Relaxed structures: amorphous Sn68Al23Zn9 oxide

A learned potential made each cell by melting and quenching, and DFT then relaxed it at 0 K.

A cell of the glass, with its volume free (Al8O63Sn24Zn3), relaxed in r2SCAN+rVV10:
98
Lattice="10.562 0 0 0 10.562 0 0 0 10.562" pbc="T T T"
O 6.832 5.474 0.005
O 9.09 1.862 0.25
O 0.978 6.383 0.245
Sn 0.68 8.402 0.174
O 4.102 2.938 0.428
Sn 0.437 1.431 0.829
Sn 5.464 1.159 1.035
O 6.609 2.859 0.983
Sn 7.315 7.275 1.04
Sn 10.306 5.11 1.057
O 0.943 3.387 1.229
Sn 5.417 4.472 1.173
O 3.684 5.562 1.185
O 4.734 9.811 1.4
Al 8.227 2.398 1.848
Zn 2.689 3.628 1.861
O 8.971 6.463 1.948
O 10.321 9.218 1.871
O 9.021 3.978 1.97
O 7.378 0.807 2.138
O 1.971 7.849 2.252
O 1.634 0.787 2.446
O 6.371 5.801 2.4
O 7.27 8.746 2.502
O 9.715 1.431 2.664
O 4.33 3.504 2.868
Sn 3.157 6.427 2.944
Sn 8.747 10.09 2.988
O 1.609 5.122 3.068
O 5.166 0.923 3.211
Sn 1.406 9.388 3.227
O 4.706 7.616 3.312
Sn 5.319 9.464 3.283
Sn 7.999 5.08 3.353
O 7.44 3.09 3.469
Al 6.608 1.663 4.015
Sn 0.611 1.584 4.187
O 3.117 9.625 4.306
O 10.44 10.059 4.332
O 4.213 5.616 4.473
O 9.484 5.781 4.532
O 10.433 3.371 4.632
O 7.608 0.282 4.687
O 2.632 1.868 4.806
Sn 4.131 3.565 4.865
Sn 0.832 5.149 4.933
Al 5.451 6.951 4.918
O 7.002 6.034 4.973
O 6.146 8.709 4.988
O 1.409 7.103 5.093
O 5.666 2.319 5.362
Sn 3.072 0.238 5.934
O 2.465 4.341 5.88
O 0.05 1.449 6.142
Al 6.727 10.036 6.063
O 8.014 3.707 6.266
Sn 8.487 5.774 6.322
Al 9.707 3.04 6.371
O 4.959 10.484 6.41
O 5.085 4.289 6.61
O 4.817 7.01 6.607
O 9.435 7.619 6.671
O 10.365 4.792 6.83
O 1.484 9.731 6.775
Sn 0.966 7.812 6.903
Al 6.324 2.973 7.002
O 7.057 1.082 7.273
Sn 3.58 5.402 7.301
O 2.561 1.232 7.627
O 7.011 8.948 7.58
O 2.173 6.663 7.9
Sn 0.612 0.716 8.068
O 4.925 2.266 8.132
O 9.816 2.49 8.123
O 7.554 6.232 8.112
O 9.287 10.498 8.336
Sn 5.373 0.335 8.381
Sn 5.684 7.436 8.386
Sn 8.815 8.528 8.425
O 4.51 9.094 8.618
O 7.21 3.359 8.67
Zn 0.51 4.109 8.695
O 2.493 4.226 8.707
O 0.219 8.229 8.749
Sn 8.198 1.596 9.017
O 4.546 5.91 9.035
Sn 3.24 2.425 9.21
Al 7.835 4.86 9.302
O 1.273 2.106 9.606
O 9.541 4.803 9.749
O 6.678 0.543 9.936
O 4.034 0.557 10.036
Zn 2.849 6.358 10.006
O 0.71 10.371 10.193
O 8.704 8.085 10.336
O 5.808 8.001 10.408
O 2.682 8.311 10.387
Al 4.191 9.155 10.403

A cell of the glass, with its volume free (Al8O63Sn24Zn3), relaxed in r2SCAN+rVV10:
98
Lattice="10.5613 0 0 0 10.5613 0 0 0 10.5613" pbc="T T T"
O 4.553 2.324 0.125
Al 2.253 7.086 0.108
O 0.747 10.133 0.056
Sn 8.949 2.711 0.278
Sn 5.785 4.06 0.557
Zn 7.819 7.004 0.644
O 0.675 7.741 0.688
O 6.525 0.431 0.814
O 0.158 1.905 0.915
O 9.366 4.618 0.871
O 2.727 0.756 1.103
Sn 4.662 10.434 1.075
O 6.225 6.031 1.196
O 7.335 2.933 1.408
O 2.413 3.88 1.519
O 3.273 6.943 1.479
O 9.611 9.768 2.125
Sn 0.779 0.418 2.257
Sn 3.446 2.451 2.254
O 5.094 3.695 2.406
O 5.175 8.977 2.438
Sn 4.923 6.896 2.508
O 8.773 6.986 2.48
Sn 0.052 8.022 2.587
O 4.924 1.143 2.7
Sn 9.444 4.978 2.904
O 0.741 6.194 3.03
O 1.598 9.253 3.098
O 0.078 3.534 3.295
O 2.031 1.631 3.421
Sn 6.54 2.598 3.354
O 7.382 0.795 3.508
Al 8.787 10.268 3.703
O 4.128 5.32 3.894
O 10.161 0.869 3.954
O 7.939 3.852 3.974
O 6.431 6.722 3.966
Sn 5.669 10.257 4.081
Sn 2.209 5.93 4.299
O 3.604 7.544 4.31
Al 8.132 7.376 4.383
O 9.702 8.583 4.373
O 7.4 9.106 4.399
O 3.824 10.498 4.654
Sn 0.746 2.431 4.76
O 9.082 5.86 4.788
Sn 2.57 9.102 5.009
O 5.553 2.529 5.074
O 1.955 4.184 5.196
Sn 5.123 6.284 5.445
O 1.403 7.403 5.676
O 1.061 10.125 5.914
O 6.2 0.134 5.987
Sn 8.334 4.318 5.968
O 10.007 2.964 6.214
O 5.481 8.074 6.284
Sn 10.162 8.779 6.334
O 2.067 1.95 6.382
O 6.418 5.092 6.442
O 8.291 7.803 6.359
Al 7.17 9.274 6.387
Al 6.04 1.782 6.6
O 8.835 10.341 6.697
O 7.618 2.582 6.899
O 3.778 5.634 6.942
Sn 2.479 3.802 7.131
O 3.132 9.335 7.088
Al 2.064 0.327 7.252
Sn 9.285 1.632 7.613
O 1.113 5.202 7.619
O 8.838 5.306 7.626
Zn 1.933 7.011 7.602
O 4.396 3.137 7.676
Zn 7.764 6.914 8.099
O 0.251 8.24 8.138
O 6.766 9.121 8.117
O 0.486 0.764 8.176
Sn 5.371 4.93 8.248
Sn 4.663 8.424 8.206
O 5.831 1.175 8.349
O 5.884 6.799 8.703
O 3.009 0.764 8.755
Al 4.365 1.874 8.994
O 9.902 3.187 9.118
Sn 10.241 5.175 9.09
O 2.99 7.57 9.129
O 2.138 3.121 9.228
O 6.78 4.078 9.414
O 8.535 1.12 9.478
Sn 6.943 10.403 9.592
O 9.133 6.779 9.693
Sn 1.403 1.318 9.905
Sn 10.059 8.726 9.942
O 4.926 9.483 9.912
O 4.2 4.883 9.98
O 1.412 5.583 10.177
Al 2.591 4.321 10.443
O 8.164 8.931 10.448

A cell of the glass, with its volume free (Al8O63Sn24Zn3), relaxed in r2SCAN+rVV10:
98
Lattice="10.6115 0 0 0 10.6115 0 0 0 10.6115" pbc="T T T"
Sn 3.401 0.928 0.23
O 10.575 2.966 0.159
O 1.069 5.492 0.224
Zn 8.452 7.769 0.176
O 1.464 0.289 0.838
O 2.496 2.754 0.94
Sn 8.092 4.591 0.853
Sn 4.212 3.98 0.963
O 9.414 1.084 1.156
O 1.868 7.763 1.188
O 4.988 8.425 1.237
O 6.173 4.486 1.476
O 3.823 5.833 1.457
Al 0.358 6.646 1.557
O 9.753 7.964 1.659
O 9.621 5.35 1.81
O 7.303 6.94 1.824
Sn 0.654 1.824 1.904
Al 3.172 8.813 1.91
Zn 5.794 10.329 1.989
O 3.871 10.542 2.184
Sn 5.42 6.731 2.431
O 7.593 9.837 2.447
O 6.43 1.654 2.464
Sn 8.316 1.098 2.857
O 4.179 3.502 2.97
O 8.29 3.494 3.049
O 0.739 3.58 3.026
Sn 8.382 8.117 3.157
O 0.739 6.323 3.287
O 3.846 7.614 3.256
O 2.25 1.56 3.36
Sn 6.203 3.455 3.423
O 1.961 9.11 3.368
O 10.268 0.991 3.482
Sn 9.843 4.846 3.746
O 5.976 5.427 3.954
Sn 2.469 3.406 4.076
Sn 2.986 10.559 4.248
Sn 2.168 7.205 4.351
O 6.561 7.938 4.431
O 8.672 6.456 4.472
O 9.593 8.921 4.554
O 8.163 0.883 4.894
O 2.609 5.217 5.002
O 4.809 10.523 5.101
O 5.925 2.726 5.215
Al 6.957 6.247 5.222
Sn 10.044 0.229 5.325
O 10.407 4.553 5.564
O 3.373 8.322 5.625
O 1.529 0.107 5.661
Zn 6.491 0.954 5.909
O 2.479 2.777 6.007
O 0.934 7.529 6.031
Al 9.815 7.923 6.038
Sn 5.391 8.765 6.01
O 7.344 4.796 6.252
O 10.439 1.844 6.568
O 5.874 6.875 6.617
Al 2.671 4.517 6.71
Al 6.053 3.597 6.768
Al 10.343 3.561 6.935
O 9.803 9.575 6.927
O 6.865 9.839 6.895
O 4.426 4.266 6.956
O 8.721 7.226 7.262
Sn 1.588 1.271 7.422
Sn 2.397 8.191 7.385
O 2.921 6.196 7.527
O 6.186 2.069 7.648
O 1.269 3.986 7.841
O 4.403 8.824 7.878
Sn 8.172 5.463 8.078
Sn 4.849 5.881 8.057
O 1.915 10.015 8.073
O 9.213 3.82 8.193
Sn 8.314 9.475 8.284
O 6.36 4.702 8.623
O 0.134 0.908 9.095
O 2.638 1.922 9.051
O 8.138 0.695 9.189
O 1.564 7.774 9.175
Sn 6.48 1.782 9.547
O 7.054 8.427 9.478
O 4.581 6.925 9.728
O 9.684 8.933 9.689
Sn 1.549 3.661 9.834
O 3.355 4.658 9.753
Sn 5.12 8.879 9.794
Sn 0.906 9.708 9.84
O 8.443 5.925 10.022
Al 9.421 1.708 10.059
O 5.536 0.152 10.371
O 7.933 2.863 10.449
Sn 2.685 6.571 10.395
O 3.2 9.555 10.398
O 4.878 2.419 10.597

A cell of the glass, with its volume free (Al8O63Sn24Zn3), relaxed in r2SCAN+rVV10:
98
Lattice="10.5678 0 0 0 10.5678 0 0 0 10.5678" pbc="T T T"
Sn 7.491 3.886 0.004
O 7.843 10.312 0.028
Sn 5.494 6.491 0.235
O 3.448 5.897 0.288
Sn 3.647 9.519 0.268
O 10.005 7.456 0.39
O 5.142 0.353 0.5
O 8.304 5.623 0.637
Sn 4.812 2.407 0.739
Sn 2.447 4.277 0.899
O 0.486 4.386 1.044
O 5.605 4.407 1.134
Zn 9.31 0.576 1.212
O 4.677 8.161 1.3
O 2.87 2.285 1.355
Sn 0.745 8.697 1.36
Al 6.629 10.346 1.482
O 8.351 3.217 1.74
O 2.247 10.12 1.673
O 0.026 1.831 1.775
O 7.19 8.813 2.154
O 6.188 6.486 2.272
Al 10.105 3.421 2.523
O 9.933 9.672 2.492
O 7.684 0.755 2.626
O 5.613 2.449 2.635
Sn 8.113 5.954 2.619
O 1.303 7.308 2.629
Sn 1.701 1.279 2.712
O 3.272 4.602 2.739
O 5.045 10.211 2.854
O 9.856 5.136 3.082
Al 7.476 2.544 3.263
Sn 5.204 4.848 3.271
Sn 5.519 8.293 3.275
O 1.046 3.171 3.566
O 7.145 4.543 3.739
O 8.879 7.431 3.701
Sn 8.381 9.487 3.779
O 3.187 1.823 4.016
Sn 4.986 1.089 4.141
Sn 0.201 6.601 4.095
O 9.036 2.947 4.175
O 4.613 6.759 4.219
O 0.876 0.459 4.349
Sn 2.618 3.799 4.615
O 6.644 1.934 4.819
O 2.815 8.924 4.752
O 6.668 9.041 4.774
O 1.91 5.771 4.97
O 4.567 4.182 5.071
Zn 10.206 1.694 5.167
Al 1.335 9.652 5.284
O 0.232 8.223 5.425
O 9.061 10.526 5.427
Sn 3.212 7.187 5.614
Al 8.799 4.088 5.68
O 9.734 5.72 5.785
O 4.774 0.872 6.143
O 2.073 3.086 6.367
Al 6.217 2.206 6.532
O 7.221 3.834 6.546
O 9.853 3.028 6.614
O 6.428 6.596 6.827
O 4.376 8.353 6.793
O 1.811 10.321 6.895
Al 8.493 0.04 7.071
Sn 10.421 7.162 7.128
O 1.896 7.255 7.318
Sn 3.804 10.201 7.314
Sn 5.728 4.885 7.431
O 7.258 1.186 7.463
O 4.955 2.999 7.591
O 3.691 5.336 7.715
O 7.948 9.084 7.824
Sn 6.123 8.137 7.999
Sn 2.899 3.384 8.077
O 9.705 0.836 8.156
Al 10.089 2.599 8.267
O 10.44 8.837 8.286
O 5.375 9.95 8.547
O 9.284 6.504 8.607
Sn 0.907 0.031 8.77
O 1.215 2.205 8.769
Sn 2.741 6.674 9.085
O 2.928 0.008 9.203
Zn 6.696 0.625 9.22
O 1.345 5.202 9.224
O 4.549 7.542 9.27
O 9.235 3.687 9.437
O 6.311 5.117 9.372
Sn 8.851 8.608 9.691
O 3.614 3.424 9.924
O 6.975 7.75 9.884
O 6.459 2.288 10.162
Sn 10.119 5.499 10.162
O 2.101 8.249 10.305
O 10.534 10.07 10.498

A cell of the glass, with its volume free (Al8O63Sn24Zn3), relaxed in r2SCAN+rVV10:
98
Lattice="10.6314 0 0 0 10.6314 0 0 0 10.6314" pbc="T T T"
O 5.641 3.446 0.199
Sn 9.23 2.178 0.322
O 8.321 4.118 0.265
O 2.41 0.339 0.74
Zn 2.604 4.774 0.845
O 0.782 5.739 0.839
Sn 9.024 9.219 0.865
Sn 6.581 5 1.082
O 4.033 5.924 1.231
O 8.703 0.574 1.351
O 4.471 8.62 1.352
O 0.493 9.342 1.435
Sn 4.348 10.622 1.409
O 10.553 2.942 1.554
O 9.303 7.358 1.652
Sn 1.869 2.143 1.772
Zn 0.695 7.377 2.029
O 3.871 1.993 2.069
O 6.27 6.781 2.102
Sn 10.447 4.733 2.547
O 7.847 9.255 2.524
O 5.927 0.388 2.577
O 1.904 4.096 2.718
O 8.376 5.178 2.671
Al 7.778 0.418 2.892
O 7.512 2.237 2.877
O 5.978 4.226 2.911
Sn 4.27 7.224 2.879
Al 1.4 9.894 2.978
O 0.9 1.002 3.14
Sn 7.905 7.27 3.163
O 2.299 7.754 3.178
O 3.164 10.279 3.2
Sn 5.449 2.285 3.27
Al 7.879 3.756 3.694
O 0.099 6.298 3.757
O 9.622 3.545 4.055
O 3.993 5.695 4.103
O 0.346 9.006 4.107
O 5.191 8.528 4.151
O 8.955 0.512 4.331
Al 2.541 4.286 4.418
O 4.126 3.381 4.643
O 6.662 6.274 4.726
Sn 10.524 1.94 4.84
Al 5.476 4.879 4.76
O 8.037 8.401 4.935
Sn 4.198 10.153 4.912
O 5.391 1.203 4.984
O 1.54 2.972 5.14
O 6.848 3.656 5.11
Sn 1.281 7.395 5.092
Sn 9.592 9.573 5.466
O 2.023 5.547 5.675
Sn 6.267 7.921 5.832
O 2.691 8.832 5.768
O 0.432 0.3 6.011
O 3.247 0.802 6.248
Sn 4.378 2.454 6.449
O 10.36 7.93 6.481
O 9.243 2.241 6.583
O 5.018 4.582 6.649
O 5.241 9.54 6.568
Zn 7.509 3.039 6.768
O 4.755 6.958 6.876
Al 1.796 0.468 7.092
Sn 3.055 5.313 7.425
O 8.912 9.988 7.395
O 7.33 7.246 7.463
Sn 3.626 8.579 7.589
O 5.924 2.075 7.653
O 3.054 3.256 7.777
O 2.177 7.142 7.856
O 1.04 1.67 8.084
Sn 9.665 1.129 8.164
O 7.535 4.407 8.201
Sn 6.042 5.769 8.174
Sn 8.984 8.084 8.297
O 2.254 9.953 8.356
O 1.458 4.886 8.706
Al 1.495 3.136 8.964
O 9.623 6.172 8.97
O 4.185 5.629 9.086
O 4.83 8.62 9.117
O 10.123 3.2 9.3
Al 8.941 4.576 9.265
O 8.004 1.613 9.407
Sn 0.951 6.623 9.519
O 0.018 8.434 9.47
Sn 6.031 1.982 9.617
O 8.032 8.872 9.864
O 10.371 0.463 9.996
O 6.389 6.302 10.139
Sn 1.382 9.75 10.185
O 5.077 0.462 10.267
Sn 4.444 7.28 10.433
O 2.333 7.845 10.475
O 2.174 3.077 10.627
